Relaxed crystal structures

Nb2SnC (P63/mmc), relaxed in r2SCAN:
{"group": "P6_3/mmc", "cell": {"a": 3.265, "c": 13.789}, "sites": [["Nb", "4f", "1/3", "2/3", 0.5824], ["Sn", "2c", "1/3", "2/3", 0.25], ["C", "2a", 0, 0, 0]]}
